Relaxed structures: P42/mnm MgF2(100) on Fm-3m CeO2(110)

3 cells of MgF2(100) on 2 of CeO2(110), with [01-1] along [001]; the film is strained by +3.4% and −3.5% in the plane and +0.5% along its normal. The learned potential PET-MAD placed the film on the substrate, for up to three pairs of terminations. DFT then relaxed up to 6 Å on each side of the interface, with the rest of the substrate held and the rest of the film rigid, and the same atoms of each slab alone.

The strained slab of P42/mnm MgF2(100) alone (48 F and 24 Mg atoms), relaxed in r2SCAN+rVV10:
72
Lattice="0 5.4222 0 -7.6681 0 0 0 0 32" pbc="T T F"
F -5.339 0.114 6.925
F -0.227 1.921 6.925
F -2.783 3.729 6.925
Mg -6.253 1.532 7.847
Mg -1.141 3.339 7.847
Mg -3.697 5.146 7.847
F -4.362 1.495 8.685
F -6.918 3.303 8.685
F -1.806 5.11 8.685
F -6.949 0.548 9.359
F -1.837 2.355 9.359
F -4.393 4.163 9.359
Mg -1.101 0.685 10.206
Mg -3.657 2.493 10.206
Mg -6.213 4.3 10.206
F -2.905 0.845 11.082
F -5.461 2.653 11.082
F -0.349 4.46 11.082
F -0.348 1.752 11.661
F -2.904 3.559 11.661
F -5.46 5.366 11.661
Mg -6.217 1.585 12.542
Mg -1.105 3.393 12.542
Mg -3.661 5.2 12.542
F -4.431 1.397 13.435
F -6.987 3.204 13.435
F -1.875 5.011 13.435
F -6.988 0.491 13.952
F -1.876 2.299 13.952
F -4.432 4.106 13.952
Mg -1.105 0.682 14.847
Mg -3.661 2.489 14.847
Mg -6.217 4.296 14.847
F -2.89 0.871 15.742
F -5.446 2.678 15.742
F -0.334 4.486 15.742
F -0.335 1.774 16.259
F -2.891 3.582 16.259
F -5.447 5.389 16.259
Mg -6.217 1.585 17.153
Mg -1.105 3.393 17.153
Mg -3.661 5.2 17.153
F -4.431 1.397 18.046
F -6.987 3.204 18.046
F -1.875 5.011 18.046
F -6.988 0.491 18.563
F -1.876 2.299 18.563
F -4.432 4.106 18.563
Mg -1.105 0.682 19.458
Mg -3.661 2.489 19.458
Mg -6.217 4.296 19.458
F -2.905 0.847 20.337
F -5.461 2.654 20.337
F -0.349 4.461 20.337
F -0.352 1.746 20.916
F -2.908 3.553 20.916
F -5.464 5.361 20.916
Mg -6.215 1.586 21.787
Mg -1.103 3.394 21.787
Mg -3.659 5.201 21.787
F -4.393 1.45 22.64
F -6.949 3.257 22.64
F -1.837 5.065 22.64
F -6.919 0.591 23.315
F -1.806 2.398 23.315
F -4.362 4.206 23.315
Mg -1.14 0.628 24.151
Mg -3.696 2.435 24.151
Mg -6.252 4.243 24.151
F -2.774 1.028 25.092
F -5.33 2.835 25.092
F -0.217 4.643 25.092
